Relaxed surfaces of MgCdIr5NiB2 (P2/m)

Miller indices refer to the conventional cell with roughly a = 10.1 Å, b = 2.8 Å, c = 9.2 Å, beta = 93.5°. A slab's termination, or an adsorbate's site, needn't be the most stable one. Unless it was free, the lattice is the bulk crystal's, which may come from another functional.

A (100) slab with H2O added as an adsorbate (24 B, 12 Cd, 2 H, 60 Ir, 12 Mg, 12 Ni and 1 O atoms), relaxed in r2SCAN with the first 66 atoms held:
123
Lattice="8.4484 0 0 0 18.6357 0 0 0 24.3285" pbc="T T F"
Ni 1.408 4.453 6.244
Ni 4.224 4.453 6.244
Ni 7.04 4.453 6.244
Ir 0 9.186 6.165
Ir 2.816 9.186 6.165
Ir 5.632 9.186 6.165
Ir 1.408 7.124 6.989
Ir 4.224 7.124 6.989
Ir 7.04 7.124 6.989
Cd 0 2.267 7.076
Cd 2.816 2.267 7.076
Cd 5.632 2.267 7.076
Cd 0 11.843 7.116
Cd 2.816 11.843 7.116
Cd 5.632 11.843 7.116
B 0 5.548 7.169
B 2.816 5.548 7.169
B 5.632 5.548 7.169
Ir 1.408 16.527 7.157
Ir 4.224 16.527 7.157
Ir 7.04 16.527 7.157
B 0 15.094 7.434
B 2.816 15.094 7.434
B 5.632 15.094 7.434
Ir 1.408 0.12 8.362
Ir 4.224 0.12 8.362
Ir 7.04 0.12 8.362
Ir 1.408 9.416 8.38
Ir 4.224 9.416 8.38
Ir 7.04 9.416 8.38
Ir 1.408 13.982 8.447
Ir 4.224 13.982 8.447
Ir 7.04 13.982 8.447
Ir 1.408 4.8 8.668
Ir 4.224 4.8 8.668
Ir 7.04 4.8 8.668
Mg 0 7.182 9.488
Mg 2.816 7.182 9.488
Mg 5.632 7.182 9.488
Mg 0 16.5 9.488
Mg 2.816 16.5 9.488
Mg 5.632 16.5 9.488
B 0 0.919 9.703
B 2.816 0.919 9.703
B 5.632 0.919 9.703
B 0 10.237 9.703
B 2.816 10.237 9.703
B 5.632 10.237 9.703
Ir 1.408 2.489 9.938
Ir 4.224 2.489 9.938
Ir 7.04 2.489 9.938
Ir 1.408 11.807 9.938
Ir 4.224 11.807 9.938
Ir 7.04 11.807 9.938
Ir 0 4.652 10.914
Ir 2.816 4.652 10.914
Ir 5.632 4.652 10.914
Ni 1.408 9.311 10.914
Ni 4.224 9.311 10.914
Ni 7.04 9.311 10.914
Ir 0 13.97 10.914
Ir 2.816 13.97 10.914
Ir 5.632 13.97 10.914
Ni 1.408 18.629 10.914
Ni 4.224 18.629 10.914
Ni 7.04 18.629 10.914
Ir 1.408 6.817 11.856
Ir 4.224 6.817 11.851
Ir 7.04 6.817 11.852
Ir 1.409 16.127 11.911
Ir 4.227 16.122 11.913
Ir 7.038 16.121 11.914
B 0.002 17.677 12.029
B 2.815 17.678 12.03
B 5.633 17.663 12.06
B 0 8.397 12.157
B 2.816 8.396 12.156
B 5.633 8.394 12.163
Mg 0 2.066 12.291
Mg 2.817 2.065 12.292
Mg 5.633 2.081 12.288
Mg 2.814 11.435 12.293
Mg 5.631 11.412 12.289
Mg 8.447 11.433 12.294
Ir 1.406 13.875 13.208
Ir 4.22 13.864 13.166
Ir 7.045 13.859 13.161
Ir 1.408 4.652 13.359
Ir 4.222 4.651 13.359
Ir 7.044 4.651 13.359
Ir 4.223 18.451 13.432
Ir 7.044 18.451 13.432
Ir 1.408 9.166 13.487
Ir 4.222 9.163 13.489
Ir 7.041 9.165 13.49
Ir 1.409 18.429 13.456
B 0.014 3.61 14.394
B 2.803 3.609 14.393
B 5.633 3.614 14.395
Cd 0 6.896 14.528
Cd 2.815 6.896 14.528
Cd 5.632 6.892 14.524
Ir 1.406 11.435 14.62
Ir 4.212 11.442 14.616
Ir 7.046 11.445 14.619
B 5.627 12.924 14.554
B 0.001 12.951 14.63
B 2.81 12.951 14.625
Ir 4.215 2.153 14.726
Ir 7.052 2.153 14.726
Cd 2.949 16.081 14.663
Cd 8.317 16.081 14.663
Ir 1.408 2.114 14.751
Ir 5.634 0.143 15.633
Ni 6.95 13.935 15.649
Ir 2.877 0.08 15.65
Ir 8.389 0.08 15.65
Ni 4.306 13.927 15.658
Ni 1.404 13.982 15.681
Cd 5.631 16.176 16.12
O 1.374 14.012 17.68
H 0.989 13.185 17.992
H 0.815 14.723 18.017

A (100) slab with H2O added as an adsorbate (24 B, 12 Cd, 2 H, 60 Ir, 12 Mg, 12 Ni and 1 O atoms), relaxed in r2SCAN with the first 66 atoms held:
123
Lattice="8.4484 0 0 0 18.6357 0 0 0 24.3285" pbc="T T F"
Ir 0 0.12 6.114
Ir 2.816 0.12 6.114
Ir 5.632 0.12 6.114
Ni 1.408 13.955 6.172
Ni 4.224 13.955 6.172
Ni 7.04 13.955 6.172
Ir 1.408 2.14 7.037
Ir 4.224 2.14 7.037
Ir 7.04 2.14 7.037
Cd 0 16.122 7.042
Cd 2.816 16.122 7.042
Cd 5.632 16.122 7.042
Ir 1.408 11.427 7.181
Ir 4.224 11.427 7.181
Ir 7.04 11.427 7.181
B 0 12.937 7.215
B 2.816 12.937 7.215
B 5.632 12.937 7.215
Cd 0 6.895 7.304
Cd 2.816 6.895 7.304
Cd 5.632 6.895 7.304
B 0 3.62 7.397
B 2.816 3.62 7.397
B 5.632 3.62 7.397
Ir 1.408 9.179 8.347
Ir 4.224 9.179 8.347
Ir 7.04 9.179 8.347
Ir 1.408 4.632 8.45
Ir 4.224 4.632 8.45
Ir 7.04 4.632 8.45
Ir 1.408 18.47 8.355
Ir 4.224 18.47 8.355
Ir 7.04 18.47 8.355
Ir 1.408 13.88 8.642
Ir 4.224 13.88 8.642
Ir 7.04 13.88 8.642
Mg 0 2.123 9.488
Mg 2.816 2.123 9.488
Mg 5.632 2.123 9.488
Mg 0 11.441 9.488
Mg 2.816 11.441 9.488
Mg 5.632 11.441 9.488
B 0 8.386 9.703
B 2.816 8.386 9.703
B 5.632 8.386 9.703
B 0 17.704 9.703
B 2.816 17.704 9.703
B 5.632 17.704 9.703
Ir 1.408 6.816 9.938
Ir 4.224 6.816 9.938
Ir 7.04 6.816 9.938
Ir 1.408 16.134 9.938
Ir 4.224 16.134 9.938
Ir 7.04 16.134 9.938
Ir 0 4.652 10.914
Ir 2.816 4.652 10.914
Ir 5.632 4.652 10.914
Ni 1.408 9.311 10.914
Ni 4.224 9.311 10.914
Ni 7.04 9.311 10.914
Ir 0 13.97 10.914
Ir 2.816 13.97 10.914
Ir 5.632 13.97 10.914
Ni 1.408 18.629 10.914
Ni 4.224 18.629 10.914
Ni 7.04 18.629 10.914
Ir 1.408 2.517 11.879
Ir 4.225 2.523 11.88
Ir 7.039 2.523 11.88
Ir 1.408 11.795 11.917
Ir 4.224 11.795 11.918
Ir 7.041 11.795 11.918
B 0 10.25 12.04
B 2.816 10.25 12.04
B 5.632 10.253 12.035
B 0 0.947 12.136
B 2.816 0.947 12.136
B 5.632 0.959 12.155
Mg 0 16.584 12.241
Mg 2.816 16.584 12.241
Mg 5.632 16.59 12.242
Mg 0 7.16 12.366
Mg 2.816 7.16 12.366
Mg 5.632 7.174 12.367
Ir 1.408 4.77 13.221
Ir 4.228 4.804 13.166
Ir 7.036 4.804 13.166
Ir 1.408 9.43 13.421
Ir 4.228 9.429 13.425
Ir 7.036 9.429 13.425
Ir 1.408 13.989 13.353
Ir 4.224 13.988 13.353
Ir 7.04 13.988 13.353
Ir 1.408 0.177 13.471
Ir 4.221 0.176 13.47
Ir 7.043 0.176 13.47
B 0 15.141 14.321
B 2.816 15.141 14.321
B 5.632 15.142 14.319
B 5.632 5.587 14.643
Ir 1.408 16.556 14.604
Ir 4.224 16.553 14.608
Ir 7.041 16.553 14.608
Cd 2.821 2.365 14.693
Cd 8.444 2.365 14.693
B 0.005 5.547 14.669
B 2.812 5.547 14.669
Cd 0.001 11.875 14.727
Cd 2.815 11.875 14.727
Cd 5.632 11.876 14.736
Ir 4.209 7.126 14.843
Ir 7.055 7.126 14.843
Ir 1.408 7.154 14.826
Cd 5.632 2.178 14.946
Ni 4.279 4.469 15.589
Ni 6.985 4.469 15.589
Ir 2.819 9.229 15.613
Ir 5.632 9.22 15.611
Ir 8.445 9.229 15.613
Ni 1.408 4.541 15.697
O 1.408 4.954 17.68
H 0.646 5.54 17.786
H 2.17 5.54 17.786

A (100) slab (24 B, 12 Cd, 60 Ir, 12 Mg and 12 Ni atoms), relaxed in r2SCAN with the first 66 atoms held:
120
Lattice="8.4484 0 0 0 18.6357 0 0 0 24.3285" pbc="T T F"
Ni 1.408 4.453 6.244
Ni 4.224 4.453 6.244
Ni 7.04 4.453 6.244
Ir 0 9.186 6.165
Ir 2.816 9.186 6.165
Ir 5.632 9.186 6.165
Ir 1.408 7.124 6.989
Ir 4.224 7.124 6.989
Ir 7.04 7.124 6.989
Cd 0 2.267 7.076
Cd 2.816 2.267 7.076
Cd 5.632 2.267 7.076
Cd 0 11.843 7.116
Cd 2.816 11.843 7.116
Cd 5.632 11.843 7.116
B 0 5.548 7.169
B 2.816 5.548 7.169
B 5.632 5.548 7.169
Ir 1.408 16.527 7.157
Ir 4.224 16.527 7.157
Ir 7.04 16.527 7.157
B 0 15.094 7.434
B 2.816 15.094 7.434
B 5.632 15.094 7.434
Ir 1.408 0.12 8.362
Ir 4.224 0.12 8.362
Ir 7.04 0.12 8.362
Ir 1.408 9.416 8.38
Ir 4.224 9.416 8.38
Ir 7.04 9.416 8.38
Ir 1.408 13.982 8.447
Ir 4.224 13.982 8.447
Ir 7.04 13.982 8.447
Ir 1.408 4.8 8.668
Ir 4.224 4.8 8.668
Ir 7.04 4.8 8.668
Mg 0 7.182 9.488
Mg 2.816 7.182 9.488
Mg 5.632 7.182 9.488
Mg 0 16.5 9.488
Mg 2.816 16.5 9.488
Mg 5.632 16.5 9.488
B 0 0.919 9.703
B 2.816 0.919 9.703
B 5.632 0.919 9.703
B 0 10.237 9.703
B 2.816 10.237 9.703
B 5.632 10.237 9.703
Ir 1.408 2.489 9.938
Ir 4.224 2.489 9.938
Ir 7.04 2.489 9.938
Ir 1.408 11.807 9.938
Ir 4.224 11.807 9.938
Ir 7.04 11.807 9.938
Ir 0 4.652 10.914
Ir 2.816 4.652 10.914
Ir 5.632 4.652 10.914
Ni 1.408 9.311 10.914
Ni 4.224 9.311 10.914
Ni 7.04 9.311 10.914
Ir 0 13.97 10.914
Ir 2.816 13.97 10.914
Ir 5.632 13.97 10.914
Ni 1.408 18.629 10.914
Ni 4.224 18.629 10.914
Ni 7.04 18.629 10.914
Ir 4.224 6.818 11.85
Ir 7.04 6.818 11.85
Ir 1.408 6.817 11.853
Ir 1.408 16.125 11.908
Ir 4.229 16.122 11.918
Ir 7.036 16.122 11.918
B 0.003 17.674 12.027
B 2.814 17.675 12.027
B 5.632 17.666 12.068
B 0.002 8.397 12.155
B 2.814 8.397 12.155
B 5.632 8.394 12.163
Mg 0.001 2.066 12.29
Mg 2.816 2.066 12.29
Mg 5.633 2.08 12.287
Mg 0.001 11.429 12.295
Mg 2.816 11.428 12.295
Mg 5.633 11.413 12.288
Ir 1.409 13.864 13.172
Ir 4.215 13.862 13.167
Ir 7.051 13.861 13.166
Ir 1.408 4.654 13.357
Ir 4.222 4.654 13.357
Ir 7.043 4.654 13.357
Ir 7.053 18.45 13.432
Ir 4.213 18.45 13.432
Ir 1.408 9.165 13.491
Ir 4.22 9.162 13.488
Ir 7.044 9.162 13.488
Ir 1.408 18.423 13.46
B 0.015 3.615 14.391
B 2.801 3.614 14.391
B 5.633 3.615 14.393
Cd 0 6.896 14.53
Cd 2.815 6.896 14.53
Cd 5.632 6.893 14.524
B 5.633 12.927 14.548
Ir 1.408 11.443 14.624
Ir 4.226 11.437 14.62
Ir 7.041 11.437 14.618
B 2.823 12.931 14.642
B 8.444 12.933 14.644
Ir 1.407 2.113 14.749
Ir 4.21 2.156 14.719
Ir 7.055 2.156 14.718
Cd 2.943 16.086 14.686
Cd 8.325 16.085 14.685
Ir 5.633 0.153 15.631
Ni 1.411 13.979 15.626
Ir 2.892 0.088 15.655
Ir 8.373 0.088 15.655
Ni 4.301 13.935 15.655
Ni 6.965 13.934 15.655
Cd 5.635 16.184 16.096

A (100) slab with NH3 added as an adsorbate (24 B, 12 Cd, 3 H, 60 Ir, 12 Mg, 1 N and 12 Ni atoms), relaxed in r2SCAN with the first 66 atoms held:
124
Lattice="8.4484 0 0 0 18.6357 0 0 0 24.3285" pbc="T T F"
Ni 1.408 4.453 6.244
Ni 4.224 4.453 6.244
Ni 7.04 4.453 6.244
Ir 0 9.186 6.165
Ir 2.816 9.186 6.165
Ir 5.632 9.186 6.165
Ir 1.408 7.124 6.989
Ir 4.224 7.124 6.989
Ir 7.04 7.124 6.989
Cd 0 2.267 7.076
Cd 2.816 2.267 7.076
Cd 5.632 2.267 7.076
Cd 0 11.843 7.116
Cd 2.816 11.843 7.116
Cd 5.632 11.843 7.116
B 0 5.548 7.169
B 2.816 5.548 7.169
B 5.632 5.548 7.169
Ir 1.408 16.527 7.157
Ir 4.224 16.527 7.157
Ir 7.04 16.527 7.157
B 0 15.094 7.434
B 2.816 15.094 7.434
B 5.632 15.094 7.434
Ir 1.408 0.12 8.362
Ir 4.224 0.12 8.362
Ir 7.04 0.12 8.362
Ir 1.408 9.416 8.38
Ir 4.224 9.416 8.38
Ir 7.04 9.416 8.38
Ir 1.408 13.982 8.447
Ir 4.224 13.982 8.447
Ir 7.04 13.982 8.447
Ir 1.408 4.8 8.668
Ir 4.224 4.8 8.668
Ir 7.04 4.8 8.668
Mg 0 7.182 9.488
Mg 2.816 7.182 9.488
Mg 5.632 7.182 9.488
Mg 0 16.5 9.488
Mg 2.816 16.5 9.488
Mg 5.632 16.5 9.488
B 0 0.919 9.703
B 2.816 0.919 9.703
B 5.632 0.919 9.703
B 0 10.237 9.703
B 2.816 10.237 9.703
B 5.632 10.237 9.703
Ir 1.408 2.489 9.938
Ir 4.224 2.489 9.938
Ir 7.04 2.489 9.938
Ir 1.408 11.807 9.938
Ir 4.224 11.807 9.938
Ir 7.04 11.807 9.938
Ir 0 4.652 10.914
Ir 2.816 4.652 10.914
Ir 5.632 4.652 10.914
Ni 1.408 9.311 10.914
Ni 4.224 9.311 10.914
Ni 7.04 9.311 10.914
Ir 0 13.97 10.914
Ir 2.816 13.97 10.914
Ir 5.632 13.97 10.914
Ni 1.408 18.629 10.914
Ni 4.224 18.629 10.914
Ni 7.04 18.629 10.914
Ir 1.408 6.817 11.852
Ir 4.224 6.817 11.857
Ir 7.04 6.817 11.852
Ir 1.405 16.121 11.913
Ir 4.224 16.126 11.911
Ir 7.043 16.121 11.913
B 2.818 17.677 12.029
B 5.63 17.677 12.029
B 0 17.662 12.059
B 0 8.394 12.162
B 2.816 8.397 12.158
B 5.632 8.397 12.158
Mg 0 2.08 12.288
Mg 2.816 2.065 12.292
Mg 5.632 2.065 12.293
Mg 0 11.411 12.29
Mg 2.817 11.435 12.293
Mg 5.631 11.435 12.293
Ir 1.412 13.861 13.162
Ir 4.224 13.875 13.216
Ir 7.036 13.861 13.162
Ir 1.411 4.65 13.359
Ir 7.037 4.65 13.359
Ir 4.224 4.65 13.36
Ir 7.037 18.45 13.431
Ir 1.41 18.45 13.431
Ir 1.409 9.166 13.49
Ir 4.224 9.169 13.487
Ir 7.04 9.165 13.49
Ir 4.224 18.429 13.455
B 0 3.613 14.396
B 2.829 3.606 14.393
B 5.618 3.606 14.393
Cd 0 6.892 14.523
Cd 2.817 6.897 14.527
Cd 5.632 6.897 14.527
Ir 1.42 11.446 14.618
Ir 4.224 11.436 14.62
Ir 7.029 11.446 14.618
B 0 12.922 14.552
B 2.82 12.959 14.63
B 5.628 12.958 14.63
Ir 1.416 2.151 14.728
Ir 7.031 2.151 14.728
Cd 2.682 16.076 14.661
Cd 5.765 16.076 14.663
Ir 4.224 2.112 14.753
Ir -0.001 0.137 15.631
Ir 2.755 0.075 15.649
Ir 5.692 0.076 15.649
Ni 1.316 13.931 15.656
Ni 7.132 13.931 15.656
Ni 4.224 13.985 15.706
Cd 0 16.172 16.143
N 4.216 14.041 17.676
H 4.114 13.1 18.041
H 5.077 14.429 18.049
H 3.452 14.603 18.037

A (100) slab with NH3 added as an adsorbate (24 B, 12 Cd, 3 H, 60 Ir, 12 Mg, 1 N and 12 Ni atoms), relaxed in r2SCAN with the first 66 atoms held:
124
Lattice="8.4484 0 0 0 18.6357 0 0 0 24.3285" pbc="T T F"
Ir 0 0.12 6.114
Ir 2.816 0.12 6.114
Ir 5.632 0.12 6.114
Ni 1.408 13.955 6.172
Ni 4.224 13.955 6.172
Ni 7.04 13.955 6.172
Ir 1.408 2.14 7.037
Ir 4.224 2.14 7.037
Ir 7.04 2.14 7.037
Cd 0 16.122 7.042
Cd 2.816 16.122 7.042
Cd 5.632 16.122 7.042
Ir 1.408 11.427 7.181
Ir 4.224 11.427 7.181
Ir 7.04 11.427 7.181
B 0 12.937 7.215
B 2.816 12.937 7.215
B 5.632 12.937 7.215
Cd 0 6.895 7.304
Cd 2.816 6.895 7.304
Cd 5.632 6.895 7.304
B 0 3.62 7.397
B 2.816 3.62 7.397
B 5.632 3.62 7.397
Ir 1.408 9.179 8.347
Ir 4.224 9.179 8.347
Ir 7.04 9.179 8.347
Ir 1.408 4.632 8.45
Ir 4.224 4.632 8.45
Ir 7.04 4.632 8.45
Ir 1.408 18.47 8.355
Ir 4.224 18.47 8.355
Ir 7.04 18.47 8.355
Ir 1.408 13.88 8.642
Ir 4.224 13.88 8.642
Ir 7.04 13.88 8.642
Mg 0 2.123 9.488
Mg 2.816 2.123 9.488
Mg 5.632 2.123 9.488
Mg 0 11.441 9.488
Mg 2.816 11.441 9.488
Mg 5.632 11.441 9.488
B 0 8.386 9.703
B 2.816 8.386 9.703
B 5.632 8.386 9.703
B 0 17.704 9.703
B 2.816 17.704 9.703
B 5.632 17.704 9.703
Ir 1.408 6.816 9.938
Ir 4.224 6.816 9.938
Ir 7.04 6.816 9.938
Ir 1.408 16.134 9.938
Ir 4.224 16.134 9.938
Ir 7.04 16.134 9.938
Ir 0 4.652 10.914
Ir 2.816 4.652 10.914
Ir 5.632 4.652 10.914
Ni 1.408 9.311 10.914
Ni 4.224 9.311 10.914
Ni 7.04 9.311 10.914
Ir 0 13.97 10.914
Ir 2.816 13.97 10.914
Ir 5.632 13.97 10.914
Ni 1.408 18.629 10.914
Ni 4.224 18.629 10.914
Ni 7.04 18.629 10.914
Ir 1.408 2.518 11.879
Ir 4.225 2.524 11.879
Ir 7.039 2.524 11.879
Ir 1.408 11.796 11.917
Ir 4.224 11.795 11.918
Ir 7.041 11.795 11.918
B 0.001 10.25 12.039
B 2.815 10.25 12.039
B 5.632 10.252 12.034
B 0 0.946 12.134
B 2.816 0.946 12.134
B 5.632 0.96 12.156
Mg 0 16.584 12.241
Mg 2.816 16.584 12.241
Mg 5.632 16.591 12.242
Mg 0.001 7.162 12.367
Mg 2.815 7.162 12.367
Mg 5.632 7.176 12.367
Ir 1.408 4.78 13.226
Ir 4.226 4.809 13.164
Ir 7.038 4.809 13.164
Ir 1.408 9.43 13.422
Ir 4.227 9.428 13.424
Ir 7.037 9.428 13.424
Ir 1.408 13.99 13.352
Ir 4.224 13.989 13.353
Ir 7.04 13.989 13.353
Ir 1.408 0.177 13.471
Ir 4.222 0.177 13.471
Ir 7.043 0.177 13.471
B 0 15.142 14.321
B 2.816 15.142 14.321
B 5.632 15.143 14.319
B 5.632 5.588 14.641
Ir 1.408 16.557 14.605
Ir 4.224 16.554 14.608
Ir 7.041 16.554 14.608
Cd 2.823 2.38 14.668
Cd 8.441 2.38 14.668
B 0.009 5.542 14.677
B 2.807 5.542 14.677
Cd 0.001 11.875 14.726
Cd 2.815 11.875 14.726
Cd 5.632 11.873 14.736
Ir 4.207 7.124 14.841
Ir 7.058 7.124 14.841
Ir 1.408 7.155 14.836
Cd 5.632 2.169 14.972
Ni 4.283 4.472 15.589
Ni 6.981 4.472 15.589
Ir 2.824 9.228 15.613
Ir 5.632 9.217 15.609
Ir 8.44 9.228 15.613
Ni 1.408 4.528 15.712
N 1.408 4.725 17.677
H 0.594 5.264 17.957
H 2.222 5.264 17.957
H 1.408 3.858 18.202

A (100) slab with NH3 added as an adsorbate (24 B, 12 Cd, 3 H, 60 Ir, 12 Mg, 1 N and 12 Ni atoms), relaxed in r2SCAN with the first 66 atoms held:
124
Lattice="8.4484 0 0 0 18.6357 0 0 0 24.3285" pbc="T T F"
Ir 0 0.12 6.114
Ir 2.816 0.12 6.114
Ir 5.632 0.12 6.114
Ni 1.408 13.955 6.172
Ni 4.224 13.955 6.172
Ni 7.04 13.955 6.172
Ir 1.408 2.14 7.037
Ir 4.224 2.14 7.037
Ir 7.04 2.14 7.037
Cd 0 16.122 7.042
Cd 2.816 16.122 7.042
Cd 5.632 16.122 7.042
Ir 1.408 11.427 7.181
Ir 4.224 11.427 7.181
Ir 7.04 11.427 7.181
B 0 12.937 7.215
B 2.816 12.937 7.215
B 5.632 12.937 7.215
Cd 0 6.895 7.304
Cd 2.816 6.895 7.304
Cd 5.632 6.895 7.304
B 0 3.62 7.397
B 2.816 3.62 7.397
B 5.632 3.62 7.397
Ir 1.408 9.179 8.347
Ir 4.224 9.179 8.347
Ir 7.04 9.179 8.347
Ir 1.408 4.632 8.45
Ir 4.224 4.632 8.45
Ir 7.04 4.632 8.45
Ir 1.408 18.47 8.355
Ir 4.224 18.47 8.355
Ir 7.04 18.47 8.355
Ir 1.408 13.88 8.642
Ir 4.224 13.88 8.642
Ir 7.04 13.88 8.642
Mg 0 2.123 9.488
Mg 2.816 2.123 9.488
Mg 5.632 2.123 9.488
Mg 0 11.441 9.488
Mg 2.816 11.441 9.488
Mg 5.632 11.441 9.488
B 0 8.386 9.703
B 2.816 8.386 9.703
B 5.632 8.386 9.703
B 0 17.704 9.703
B 2.816 17.704 9.703
B 5.632 17.704 9.703
Ir 1.408 6.816 9.938
Ir 4.224 6.816 9.938
Ir 7.04 6.816 9.938
Ir 1.408 16.134 9.938
Ir 4.224 16.134 9.938
Ir 7.04 16.134 9.938
Ir 0 4.652 10.914
Ir 2.816 4.652 10.914
Ir 5.632 4.652 10.914
Ni 1.408 9.311 10.914
Ni 4.224 9.311 10.914
Ni 7.04 9.311 10.914
Ir 0 13.97 10.914
Ir 2.816 13.97 10.914
Ir 5.632 13.97 10.914
Ni 1.408 18.629 10.914
Ni 4.224 18.629 10.914
Ni 7.04 18.629 10.914
Ir 1.408 2.526 11.887
Ir 4.224 2.523 11.884
Ir 7.04 2.526 11.887
Ir 1.405 11.792 11.917
Ir 4.224 11.79 11.924
Ir 7.044 11.792 11.917
B 2.815 10.26 12.024
B 5.634 10.26 12.024
B 0 0.956 12.143
B 2.816 0.954 12.141
B 5.633 0.954 12.141
B 0 10.242 12.059
Mg 0 16.585 12.24
Mg 2.816 16.584 12.241
Mg 5.632 16.584 12.241
Mg 0 7.162 12.367
Mg 2.818 7.156 12.367
Mg 5.631 7.156 12.367
Ir 1.406 4.806 13.174
Ir 4.224 4.798 13.169
Ir 7.042 4.806 13.174
Ir 1.409 9.405 13.424
Ir 4.224 9.42 13.435
Ir 7.039 9.405 13.424
Ir 1.409 13.99 13.352
Ir 4.224 13.987 13.357
Ir 7.04 13.99 13.352
Ir 1.409 0.175 13.468
Ir 4.224 0.172 13.465
Ir 7.04 0.175 13.468
B 0 15.141 14.32
B 2.817 15.143 14.322
B 5.632 15.143 14.322
Ir 1.408 16.554 14.606
Ir 4.224 16.556 14.609
Ir 7.041 16.554 14.606
B 2.807 5.546 14.684
B 5.641 5.546 14.684
B 0 5.564 14.684
Cd 0 11.858 14.682
Cd 2.813 11.881 14.719
Cd 5.635 11.881 14.719
Cd 0 2.246 14.834
Cd 2.817 2.263 14.816
Cd 5.632 2.263 14.816
Ir 1.414 7.127 14.844
Ir 4.224 7.096 14.843
Ir 7.034 7.127 14.844
Ni 1.393 4.449 15.601
Ni 7.055 4.449 15.601
Ni 4.224 4.451 15.596
Ir 2.867 9.227 15.593
Ir 5.581 9.227 15.593
Ir 0 9.241 15.658
N 0 9.045 17.788
H 0 8.059 18.028
H 0.824 9.475 18.189
H 7.624 9.475 18.189

A (001) slab (4 B, 2 Cd, 10 Ir, 2 Mg and 2 Ni atoms), relaxed in r2SCAN with the first 10 atoms held:
20
Lattice="2.8161 0 0 0 9.9485 0 0 0 22.5404" pbc="T T F"
B 0 6.218 6.351
Ir 1.408 7.603 6.709
Ni 1.408 4.893 6.785
Ir 0 0.039 7.033
Ir 1.408 2.267 7.151
B 0 3.723 7.814
Cd 0 6.392 9.013
Ir 1.408 8.976 9.062
Mg 0 1.431 9.426
Ir 1.408 3.901 9.413
B 0 8.699 10.648
Ir 1.408 7.356 11.443
Ni 1.408 0.006 11.5
Ir 1.408 2.593 11.631
Ir 0 4.947 11.558
B 0 1.27 12.515
Ir 1.408 5.882 13.607
Mg 0 8.372 13.639
Ir 1.408 0.878 13.956
Cd 0 3.486 14.324

A (001) slab with H2O added as an adsorbate (12 B, 6 Cd, 2 H, 30 Ir, 6 Mg, 6 Ni and 1 O atoms), relaxed in r2SCAN with the first 30 atoms held:
63
Lattice="8.4484 0 0 0 9.9485 0 0 0 22.5404" pbc="T T F"
B 0 6.218 6.351
B 2.816 6.218 6.351
B 5.632 6.218 6.351
Ir 1.408 7.603 6.709
Ir 4.224 7.603 6.709
Ir 7.04 7.603 6.709
Ni 1.408 4.893 6.785
Ni 4.224 4.893 6.785
Ni 7.04 4.893 6.785
Ir 0 0.039 7.033
Ir 2.816 0.039 7.033
Ir 5.632 0.039 7.033
Ir 1.408 2.267 7.151
Ir 4.224 2.267 7.151
Ir 7.04 2.267 7.151
B 0 3.723 7.814
B 2.816 3.723 7.814
B 5.632 3.723 7.814
Cd 0 6.392 9.013
Cd 2.816 6.392 9.013
Cd 5.632 6.392 9.013
Ir 1.408 8.976 9.062
Ir 4.224 8.976 9.062
Ir 7.04 8.976 9.062
Mg 0 1.431 9.426
Mg 2.816 1.431 9.426
Mg 5.632 1.431 9.426
Ir 1.408 3.901 9.413
Ir 4.224 3.901 9.413
Ir 7.04 3.901 9.413
B 0.004 8.709 10.645
B 2.812 8.709 10.645
B 5.632 8.718 10.649
Ir 1.408 7.366 11.443
Ir 4.233 7.363 11.447
Ir 7.032 7.363 11.447
Ni 1.408 0.032 11.51
Ni 4.218 0.015 11.497
Ni 7.046 0.015 11.497
Ir 2.845 4.949 11.531
Ir 8.419 4.949 11.531
Ir 1.408 2.584 11.648
Ir 4.215 2.601 11.621
Ir 7.05 2.601 11.621
Ir 5.632 4.956 11.596
B 2.842 1.272 12.546
B 5.632 1.272 12.468
B 8.422 1.272 12.546
Ir 1.408 5.887 13.599
Ir 4.075 5.94 13.612
Ir 7.19 5.94 13.612
Mg 2.83 8.466 13.569
Mg 8.435 8.466 13.569
Mg 5.632 8.354 13.688
Ir 1.408 0.912 13.985
Ir 4.29 0.921 13.966
Ir 6.975 0.921 13.966
Cd 2.824 3.475 14.304
Cd 8.44 3.475 14.304
Cd 5.632 3.636 14.3
O 1.408 0.42 16.18
H 0.628 0.867 16.535
H 2.188 0.867 16.535

A (001) slab with H2O added as an adsorbate (12 B, 6 Cd, 2 H, 30 Ir, 6 Mg, 6 Ni and 1 O atoms), relaxed in r2SCAN with the first 30 atoms held:
63
Lattice="8.4484 0 0 0 9.9485 0 0 0 22.5404" pbc="T T F"
B 0 6.218 6.351
B 2.816 6.218 6.351
B 5.632 6.218 6.351
Ir 1.408 7.603 6.709
Ir 4.224 7.603 6.709
Ir 7.04 7.603 6.709
Ni 1.408 4.893 6.785
Ni 4.224 4.893 6.785
Ni 7.04 4.893 6.785
Ir 0 0.039 7.033
Ir 2.816 0.039 7.033
Ir 5.632 0.039 7.033
Ir 1.408 2.267 7.151
Ir 4.224 2.267 7.151
Ir 7.04 2.267 7.151
B 0 3.723 7.814
B 2.816 3.723 7.814
B 5.632 3.723 7.814
Cd 0 6.392 9.013
Cd 2.816 6.392 9.013
Cd 5.632 6.392 9.013
Ir 1.408 8.976 9.062
Ir 4.224 8.976 9.062
Ir 7.04 8.976 9.062
Mg 0 1.431 9.426
Mg 2.816 1.431 9.426
Mg 5.632 1.431 9.426
Ir 1.408 3.901 9.413
Ir 4.224 3.901 9.413
Ir 7.04 3.901 9.413
B 2.81 8.694 10.648
B 5.639 8.696 10.648
B -0.001 8.71 10.657
Ni 1.405 0.012 11.507
Ni 4.226 0.018 11.493
Ni 7.043 0.011 11.51
Ir 2.794 4.94 11.516
Ir 5.657 4.941 11.524
Ir 1.395 7.363 11.48
Ir 4.226 7.362 11.452
Ir 7.053 7.363 11.479
Ir 1.412 2.596 11.615
Ir 4.226 2.597 11.624
Ir 7.036 2.596 11.617
Ir 0.002 4.95 11.597
B 0.001 1.288 12.508
B 2.812 1.282 12.531
B 5.636 1.281 12.537
Ir 4.221 5.844 13.598
Ir 1.586 5.873 13.613
Ir 6.87 5.877 13.616
Mg 5.627 8.445 13.605
Mg 2.819 8.452 13.579
Mg 8.442 8.317 13.818
Ir 1.386 0.931 13.969
Ir 4.219 0.882 13.96
Ir 7.07 0.927 13.968
Cd 0.002 3.608 14.308
Cd 2.818 3.42 14.408
Cd 5.631 3.422 14.387
O 0.145 8.005 15.92
H 0.568 7.153 16.115
H 0.667 8.695 16.355
